Relaxed structures from a DFT study of Nb(OEt)5 adsorbed on α-cristobalite SiO2(101) with 4.9 single silanols per nm²

They can include metastable forms and reference structures, such as a clean host or a free molecule. Learned potentials proposed many of the starting structures, and made any amorphous part.

A slab (C10H41NbO69Si32), relaxed in r2SCAN+rVV10 with the first 40 atoms held:
153
Lattice="12.8567 0 0 -2.0524 12.6918 0 0 0 32" pbc="T T F"
H 7.08 2.814 5
H 3.353 5.987 5
H -0.375 9.16 5
H 8.755 12.333 5
H 1.73 0.184 5.474
H 10.859 3.357 5.474
H 7.132 6.53 5.474
H 3.405 9.703 5.474
O 5.86 1.102 6.332
O 2.133 4.275 6.332
O 11.262 7.448 6.332
O 7.535 10.621 6.332
Si 6.589 2.542 6.355
Si 2.862 5.715 6.355
Si -0.866 8.888 6.355
Si 8.264 12.061 6.355
Si 2.254 0.294 6.843
O 9.267 0.518 6.773
Si 11.383 3.467 6.843
O 5.539 3.691 6.773
Si 7.656 6.64 6.843
O 1.812 6.864 6.773
Si 3.929 9.813 6.843
O 10.941 10.037 6.773
O 0 2.816 6.898
O 9.129 5.989 6.898
O 5.402 9.162 6.898
O 1.675 12.335 6.898
Si 5.232 0.017 7.345
O 2.383 1.84 7.29
Si 1.505 3.19 7.345
O 11.512 5.013 7.29
Si 10.634 6.363 7.345
O 7.785 8.186 7.29
Si 6.907 9.536 7.345
O 4.058 11.358 7.29
O 7.806 2.577 7.414
O 4.078 5.75 7.414
O 0.351 8.923 7.414
O 9.48 12.096 7.414
Si 10.776 11.238 7.848
Si 9.106 1.719 7.853
O 10.408 2.674 7.865
Si 5.377 4.897 7.865
O 6.686 5.84 7.863
Si 1.645 8.067 7.853
O 2.955 9.013 7.865
O -0.775 12.191 7.864
O 5.278 0.634 8.834
O 1.535 3.812 8.834
O 10.647 6.987 8.832
O 6.988 10.159 8.822
O 10.545 10.665 9.336
O 8.913 1.155 9.358
O 5.174 4.404 9.397
O 1.395 7.527 9.355
O 0.054 2.149 10.236
O 5.522 8.427 10.157
Si 6.297 9.85 10.237
O 1.719 11.652 10.198
Si 4.595 0.35 10.264
Si 0.867 3.551 10.274
O 9.231 5.29 10.263
Si 9.993 6.724 10.278
O 5.248 11.055 10.509
O 3.612 1.584 10.599
O -0.134 4.768 10.62
O 8.962 7.913 10.631
Si 9.366 1.328 10.902
Si 1.895 7.716 10.883
Si 11.044 10.857 10.863
Si 5.613 4.579 10.952
O 3.369 7.082 11.022
O -0.349 10.218 11.043
O 10.847 0.747 11.157
O 7.095 3.983 11.172
O 9.421 2.88 11.345
O 2.016 9.267 11.325
O -1.679 12.421 11.254
O 5.751 0.301 11.403
Si 12.401 1.107 11.376
O 2.016 3.523 11.413
Si 8.651 4.298 11.413
O 11.16 6.748 11.396
Si 4.884 7.527 11.358
O 7.421 9.877 11.397
Si 1.174 10.652 11.367
O 5.686 6.12 11.456
Si 5.038 12.139 11.686
O 8.331 0.472 11.814
Si 3.352 2.677 11.764
Si -0.377 5.893 11.761
Si 8.764 9.049 11.776
O 9.995 10.096 11.824
O 4.586 3.719 11.865
O 0.883 6.902 11.853
O 5.001 8.498 12.635
O -0.225 1.786 12.843
H 4.886 10.257 12.795
O 1.325 11.442 12.768
O 8.864 5.008 12.867
O 4.861 11.217 13.04
H 3.289 0.956 13.187
H 0.678 1.728 13.185
O 3.059 1.898 13.164
H 9.776 5.046 13.188
O -0.715 5.168 13.182
O 8.623 8.366 13.238
H 6.437 1.916 13.337
H -0.393 4.268 13.302
H 8.48 7.413 13.263
H 1.887 11.035 13.494
H 4.986 8.5 13.652
H 7.431 10.653 14.035
H 7.453 12.417 14.035
H 1.231 8.969 14.057
H 2.825 8.222 14.177
C 6.781 2.093 14.357
H 7.778 1.663 14.476
H 6.85 3.174 14.499
H 6.251 6.741 14.531
O 2.734 10.244 14.58
C 2.152 8.946 14.65
C 7.423 11.535 14.685
H 9.54 11.509 15.027
O 5.054 9.105 15.067
H 4.809 1.894 15.207
O 5.758 0.089 15.259
Nb 4.392 11.019 15.339
C 5.817 1.496 15.362
H 7.085 8.92 15.421
O 6.217 11.559 15.417
C 6.119 7.005 15.584
C 8.618 11.524 15.613
C 6.135 8.508 15.776
H 5.174 6.58 15.928
H 6.932 6.542 16.148
H 1.347 7.563 16.075
C 1.846 8.534 16.073
H 8.623 12.413 16.247
H 8.604 10.641 16.254
H 6.127 1.748 16.383
H 1.188 9.262 16.55
H 2.762 8.459 16.661
H 6.037 8.759 16.839
O 4.087 10.777 17.177
H 7.493 0.275 17.938
H 3.014 12.341 17.947
C 3.785 11.63 18.266
C 5.025 12.356 18.741
H 3.363 11.01 19.064
H 5.79 11.645 19.054
H 6.836 0.311 19.586

A slab (C10H41NbO69Si32), relaxed in r2SCAN+rVV10 with the first 40 atoms held:
153
Lattice="12.8567 0 0 -2.0524 12.6918 0 0 0 32" pbc="T T F"
H 7.08 2.814 5
H 3.353 5.987 5
H -0.375 9.16 5
H 8.755 12.333 5
H 1.73 0.184 5.474
H 10.859 3.357 5.474
H 7.132 6.53 5.474
H 3.405 9.703 5.474
O 5.86 1.102 6.332
O 2.133 4.275 6.332
O 11.262 7.448 6.332
O 7.535 10.621 6.332
Si 6.589 2.542 6.355
Si 2.862 5.715 6.355
Si -0.866 8.888 6.355
Si 8.264 12.061 6.355
Si 2.254 0.294 6.843
O 9.267 0.518 6.773
Si 11.383 3.467 6.843
O 5.539 3.691 6.773
Si 7.656 6.64 6.843
O 1.812 6.864 6.773
Si 3.929 9.813 6.843
O 10.941 10.037 6.773
O 0 2.816 6.898
O 9.129 5.989 6.898
O 5.402 9.162 6.898
O 1.675 12.335 6.898
Si 5.232 0.017 7.345
O 2.383 1.84 7.29
Si 1.505 3.19 7.345
O 11.512 5.013 7.29
Si 10.634 6.363 7.345
O 7.785 8.186 7.29
Si 6.907 9.536 7.345
O 4.058 11.358 7.29
O 7.806 2.577 7.414
O 4.078 5.75 7.414
O 0.351 8.923 7.414
O 9.48 12.096 7.414
Si 5.38 4.897 7.847
Si 10.773 11.235 7.849
Si 9.107 1.719 7.851
O 10.407 2.675 7.865
O 6.683 5.849 7.863
Si 1.649 8.067 7.856
O 2.956 9.017 7.863
O -0.777 12.187 7.866
O 5.251 0.632 8.839
O 1.535 3.787 8.849
O 10.662 6.998 8.826
O 6.955 10.184 8.818
O 10.502 10.643 9.324
O 8.922 1.147 9.353
O 5.199 4.345 9.352
O 1.452 7.511 9.36
O 9.243 5.291 10.229
O 5.495 8.484 10.181
Si 6.281 9.898 10.245
O 1.722 11.659 10.233
Si 4.578 0.365 10.284
O 0.066 2.122 10.267
Si 0.88 3.524 10.3
Si 10.005 6.721 10.266
O 3.619 1.61 10.646
O -0.119 4.75 10.638
O 8.96 7.9 10.619
O 5.243 11.085 10.588
Si 11.045 10.802 10.839
Si 9.398 1.333 10.889
Si 5.668 4.561 10.883
Si 1.927 7.723 10.897
O -0.348 10.151 10.938
O 10.86 0.711 11.145
O 7.139 3.944 11.133
O 3.406 7.109 11.111
O -1.678 12.361 11.239
O 9.496 2.889 11.306
O 5.79 6.12 11.296
Si 4.947 7.493 11.347
O 2.036 9.276 11.316
O 5.747 0.329 11.41
Si 12.419 1.053 11.383
Si 8.692 4.285 11.379
O 11.165 6.74 11.391
O 7.427 9.905 11.386
Si 1.14 10.634 11.367
O 2.01 3.494 11.459
Si 5.043 12.209 11.727
O 8.338 0.539 11.822
Si 3.392 2.719 11.808
O 4.604 3.794 11.814
Si -0.362 5.894 11.759
O 0.898 6.901 11.841
Si 8.744 9.037 11.752
O 10.02 10.024 11.826
O 8.915 4.987 12.838
O 5.141 8.258 12.781
O 1.1 11.353 12.785
O -0.21 1.684 12.87
H 6.256 2.382 12.937
H 4.782 10.456 13.118
H 0.671 1.561 13.244
H 9.821 4.95 13.175
O -0.721 5.202 13.192
H 6.036 8.237 13.15
O 8.392 8.33 13.178
O 4.921 11.416 13.168
O 3.2 2.057 13.268
H 8.714 7.431 13.31
H -0.267 4.383 13.413
H 1.791 11.351 13.518
H 7.727 11.575 13.574
H 3.943 1.565 13.668
C 6.452 2.239 14.001
H 1.745 8.857 13.952
H 7.529 2.093 14.121
H 9.504 1.293 14.207
H 9.225 12.305 14.166
O 5.771 1.066 14.426
H 6.489 4.35 14.366
C 8.218 11.995 14.453
H 4.931 3.592 14.732
C 6.013 3.459 14.783
H 3.273 8.658 14.824
O 2.65 11.283 14.805
C 2.214 8.891 14.936
H 6.712 9.639 14.904
C 9.501 0.504 14.97
H 8.301 11.22 15.216
O 8.173 0.201 15.314
Nb 4.369 12.149 15.361
H 1.753 8.119 15.557
H 5.584 8.461 15.599
C 2.031 10.251 15.576
H 0.965 10.498 15.653
H 6.31 3.375 15.83
C 6.05 9.443 15.758
O 5.044 10.416 15.804
H 9.991 0.915 15.861
H 3.306 0.505 16.267
H 2.447 10.254 16.589
H 7.646 8.691 16.994
C 6.85 9.437 17.045
H 5.185 1.901 17.14
O 3.77 12.643 17.075
H 7.299 10.416 17.218
C 3.497 0.579 17.339
C 4.946 0.935 17.597
H 2.846 1.349 17.756
H 1.192 12.316 17.802
H 6.205 9.204 17.893
H 5.144 1.008 18.671

A slab (C10H41NbO69Si32), relaxed in r2SCAN+rVV10 with the first 40 atoms held:
153
Lattice="12.8567 0 0 -2.0524 12.6918 0 0 0 32" pbc="T T F"
H 7.08 2.814 5
H 3.353 5.987 5
H -0.375 9.16 5
H 8.755 12.333 5
H 1.73 0.184 5.474
H 10.859 3.357 5.474
H 7.132 6.53 5.474
H 3.405 9.703 5.474
O 5.86 1.102 6.332
O 2.133 4.275 6.332
O 11.262 7.448 6.332
O 7.535 10.621 6.332
Si 6.589 2.542 6.355
Si 2.862 5.715 6.355
Si -0.866 8.888 6.355
Si 8.264 12.061 6.355
Si 2.254 0.294 6.843
O 9.267 0.518 6.773
Si 11.383 3.467 6.843
O 5.539 3.691 6.773
Si 7.656 6.64 6.843
O 1.812 6.864 6.773
Si 3.929 9.813 6.843
O 10.941 10.037 6.773
O 0 2.816 6.898
O 9.129 5.989 6.898
O 5.402 9.162 6.898
O 1.675 12.335 6.898
Si 5.232 0.017 7.345
O 2.383 1.84 7.29
Si 1.505 3.19 7.345
O 11.512 5.013 7.29
Si 10.634 6.363 7.345
O 7.785 8.186 7.29
Si 6.907 9.536 7.345
O 4.058 11.358 7.29
O 7.806 2.577 7.414
O 4.078 5.75 7.414
O 0.351 8.923 7.414
O 9.48 12.096 7.414
Si 5.373 4.892 7.849
Si 1.654 8.066 7.85
Si 10.781 11.236 7.848
Si 9.105 1.719 7.854
O 10.408 2.674 7.864
O 6.68 5.843 7.866
O 2.953 9.025 7.862
O -0.776 12.195 7.863
O 5.263 0.667 8.82
O 1.524 3.816 8.83
O 10.627 6.984 8.84
O 6.933 10.197 8.811
O 5.126 4.331 9.343
O 10.611 10.63 9.336
O 8.92 1.143 9.353
O 1.497 7.497 9.354
O 5.524 8.492 10.22
Si 6.268 9.931 10.248
O 1.718 11.727 10.227
Si 4.586 0.434 10.258
O 0.049 2.235 10.325
Si 0.871 3.629 10.29
O 9.21 5.355 10.328
Si 10.004 6.766 10.317
O 3.585 1.649 10.6
O -0.098 4.878 10.594
O 5.218 11.113 10.583
O 9.005 7.989 10.673
Si 9.393 1.334 10.891
Si 5.669 4.509 10.856
Si 1.986 7.745 10.878
Si 11.087 10.886 10.862
O 7.13 3.85 10.974
O 10.864 0.719 11.134
O 3.45 7.124 11.155
O 2.112 9.32 11.219
O -0.305 10.265 11.155
O -1.638 12.462 11.162
O 9.493 2.891 11.305
O 5.814 6.069 11.264
O 5.742 0.42 11.392
Si 12.407 1.117 11.39
O 2.052 3.638 11.397
Si 8.641 4.265 11.388
O 11.196 6.797 11.411
Si 5.009 7.464 11.37
O 7.425 9.982 11.369
Si 1.24 10.669 11.361
Si 5.007 12.237 11.732
O 8.338 0.529 11.827
Si 3.36 2.764 11.754
Si -0.314 5.969 11.771
O 0.921 7.02 11.848
Si 8.752 9.149 11.781
O 10.029 10.148 11.837
O 4.642 3.747 11.852
O 5.262 8.161 12.826
O 1.475 11.335 12.836
O -0.259 1.645 12.911
O 8.698 4.922 12.854
O -0.443 5.147 13.147
H 6.186 8.185 13.122
H 2.396 11.325 13.139
O 4.657 11.506 13.149
H 0.63 1.922 13.165
O 3.029 2.036 13.174
H -1.215 8.539 13.196
O 8.379 8.555 13.236
H 3.318 1.122 13.275
H 5.018 10.621 13.278
H 9.094 4.481 13.635
H 9.097 8.152 13.778
H 9.425 1.958 13.953
H -0.496 5.547 14.033
H 6.923 6.286 14.046
C -1.228 8.422 14.282
H 11.503 3.264 14.44
O 10.481 7.635 14.617
H -0.328 7.874 14.58
H 10.652 10.299 14.672
H -0.438 10.377 14.654
H 10.577 1.019 14.897
C 9.919 1.889 14.923
H 1.721 6.148 14.978
C -1.294 9.771 14.96
H 7.025 4.043 15.116
C 6.944 6.193 15.135
C 10.729 3.135 15.199
O 9.86 4.275 15.176
H 5.391 4.717 15.191
C 6.415 4.836 15.55
O 8.284 6.369 15.539
H 6.346 7.003 15.566
H 9.156 1.738 15.689
O -0.816 5.784 15.794
Nb 10.129 6.111 15.752
H -1.277 9.662 16.047
H 0.529 4.279 16.138
C 1.55 6.174 16.056
H 11.206 3.075 16.184
C 0.356 5.321 16.433
H 1.395 7.21 16.36
H 6.421 4.726 16.636
H 2.448 5.8 16.551
H 8.721 8.695 17.33
H 0.185 5.343 17.516
O 10.123 6.405 17.622
H 8.156 6.436 18.227
C 9 8.419 18.349
C 9.108 6.915 18.479
H 9.952 8.894 18.59
H 8.238 8.805 19.029
H 9.378 6.628 19.499

A slab (C10H41NbO69Si32), relaxed in r2SCAN+rVV10 with the first 40 atoms held:
153
Lattice="12.8567 0 0 -2.0524 12.6918 0 0 0 32" pbc="T T F"
H 7.08 2.814 5
H 3.353 5.987 5
H -0.375 9.16 5
H 8.755 12.333 5
H 1.73 0.184 5.474
H 10.859 3.357 5.474
H 7.132 6.53 5.474
H 3.405 9.703 5.474
O 5.86 1.102 6.332
O 2.133 4.275 6.332
O 11.262 7.448 6.332
O 7.535 10.621 6.332
Si 6.589 2.542 6.355
Si 2.862 5.715 6.355
Si -0.866 8.888 6.355
Si 8.264 12.061 6.355
Si 2.254 0.294 6.843
O 9.267 0.518 6.773
Si 11.383 3.467 6.843
O 5.539 3.691 6.773
Si 7.656 6.64 6.843
O 1.812 6.864 6.773
Si 3.929 9.813 6.843
O 10.941 10.037 6.773
O 0 2.816 6.898
O 9.129 5.989 6.898
O 5.402 9.162 6.898
O 1.675 12.335 6.898
Si 5.232 0.017 7.345
O 2.383 1.84 7.29
Si 1.505 3.19 7.345
O 11.512 5.013 7.29
Si 10.634 6.363 7.345
O 7.785 8.186 7.29
Si 6.907 9.536 7.345
O 4.058 11.358 7.29
O 7.806 2.577 7.414
O 4.078 5.75 7.414
O 0.351 8.923 7.414
O 9.48 12.096 7.414
Si 5.38 4.896 7.848
Si 10.773 11.235 7.849
Si 9.107 1.719 7.852
O 10.408 2.675 7.865
O 6.683 5.849 7.863
Si 1.649 8.067 7.856
O 2.956 9.017 7.863
O -0.777 12.187 7.866
O 5.251 0.632 8.838
O 1.535 3.79 8.847
O 10.663 7 8.825
O 6.957 10.184 8.818
O 10.503 10.644 9.324
O 8.923 1.15 9.355
O 5.196 4.347 9.353
O 1.452 7.513 9.361
O 9.248 5.292 10.228
O 5.494 8.488 10.184
Si 6.282 9.901 10.245
O 1.726 11.66 10.241
Si 4.58 0.368 10.285
O 0.072 2.124 10.267
Si 0.882 3.528 10.299
Si 10.007 6.723 10.265
O 3.619 1.612 10.643
O -0.12 4.751 10.639
O 8.96 7.9 10.617
O 5.247 11.092 10.582
Si 11.046 10.803 10.84
Si 9.4 1.336 10.891
Si 5.669 4.562 10.884
Si 1.927 7.723 10.898
O -0.346 10.154 10.941
O 10.863 0.716 11.147
O 7.142 3.947 11.125
O 3.406 7.11 11.111
O -1.678 12.362 11.239
O 9.497 2.892 11.309
O 5.789 6.121 11.297
Si 4.946 7.495 11.348
O 2.037 9.276 11.319
O 5.751 0.338 11.409
Si 12.423 1.056 11.384
Si 8.693 4.288 11.378
O 11.167 6.743 11.391
O 7.427 9.906 11.386
Si 1.141 10.634 11.372
O 2.016 3.503 11.454
Si 5.044 12.213 11.726
O 8.34 0.541 11.826
Si 3.393 2.721 11.806
O 4.613 3.789 11.819
Si -0.363 5.895 11.76
O 0.899 6.901 11.843
Si 8.744 9.037 11.751
O 10.02 10.024 11.826
O 8.912 4.993 12.836
O 5.141 8.261 12.783
O 1.1 11.349 12.792
O -0.203 1.689 12.869
H 6.332 2.469 13.011
H 4.799 10.441 13.103
H 0.681 1.571 13.24
H 9.818 4.955 13.176
O -0.723 5.203 13.192
H 6.035 8.233 13.153
O 8.394 8.327 13.177
O 4.917 11.405 13.157
O 3.188 2.057 13.263
H 8.707 7.423 13.299
H -0.268 4.385 13.414
H 1.79 11.356 13.522
H 7.776 11.573 13.527
H 3.923 1.563 13.67
H 1.721 8.881 13.997
C 6.472 2.274 14.076
H 9.264 12.324 14.115
H 9.513 1.277 14.185
H 7.546 2.157 14.253
O 5.809 1.062 14.403
C 8.266 11.992 14.407
H 6.458 4.347 14.623
H 4.871 3.568 14.74
O 2.653 11.303 14.823
C 9.531 0.482 14.94
C 5.94 3.426 14.904
H 3.25 8.674 14.867
H 6.734 9.684 14.879
C 2.193 8.918 14.98
H 8.37 11.212 15.161
O 8.211 0.15 15.289
Nb 4.385 12.151 15.339
H 1.725 8.157 15.608
H 5.675 8.465 15.609
C 2.026 10.288 15.607
C 6.092 9.473 15.743
H 0.964 10.547 15.687
H 10.019 0.894 15.832
O 5.04 10.395 15.782
H 6.109 3.24 15.966
H 2.448 10.295 16.618
H 7.762 8.845 16.954
C 6.913 9.529 17.018
O 3.896 12.596 17.102
H 7.291 10.54 17.179
H 6.305 9.247 17.879
H 4.452 11.051 18.328
C 4.219 12.121 18.393
H 5.124 12.639 18.735
H 2.172 11.849 19
C 3.067 12.37 19.342
H 4.896 0.744 19.401
H 3.318 12.01 20.342

The free adsorbate (C10H25NbO5), relaxed in r2SCAN+rVV10:
41
C10H25NbO5
Nb 0.062 -0.16 0.239
C -1.806 2.035 2.561
C -0.309 2.006 2.339
O 0.116 0.72 1.92
H -2.123 3.025 2.894
H -2.331 1.799 1.632
H -2.097 1.305 3.317
H -0.021 2.739 1.576
H 0.227 2.24 3.264
C 3.334 1.329 -0.402
C 2.544 0.492 -1.387
O 1.709 -0.436 -0.72
H 3.931 0.69 0.251
H 2.659 1.924 0.217
H 4.006 2.011 -0.928
H 3.219 -0.081 -2.031
H 1.934 1.14 -2.026
C -1.359 3.477 -1.406
C -0.889 2.081 -1.765
O -0.192 1.505 -0.694
H -2.021 3.444 -0.54
H -0.509 4.118 -1.166
H -1.904 3.922 -2.24
H -0.238 2.117 -2.648
H -1.743 1.434 -2.007
C 1.532 -3.718 1.914
C 0.931 -3.172 0.634
O 0.297 -1.945 0.876
H 2.268 -3.02 2.314
H 0.758 -3.871 2.666
H 2.026 -4.673 1.723
H 1.711 -3.013 -0.123
H 0.202 -3.882 0.223
C -1.759 -2.558 -1.954
C -2.25 -1.911 -0.676
O -1.653 -0.642 -0.488
H -2.236 -3.529 -2.103
H -1.983 -1.926 -2.814
H -0.678 -2.71 -1.913
H -2.03 -2.549 0.188
H -3.335 -1.76 -0.716
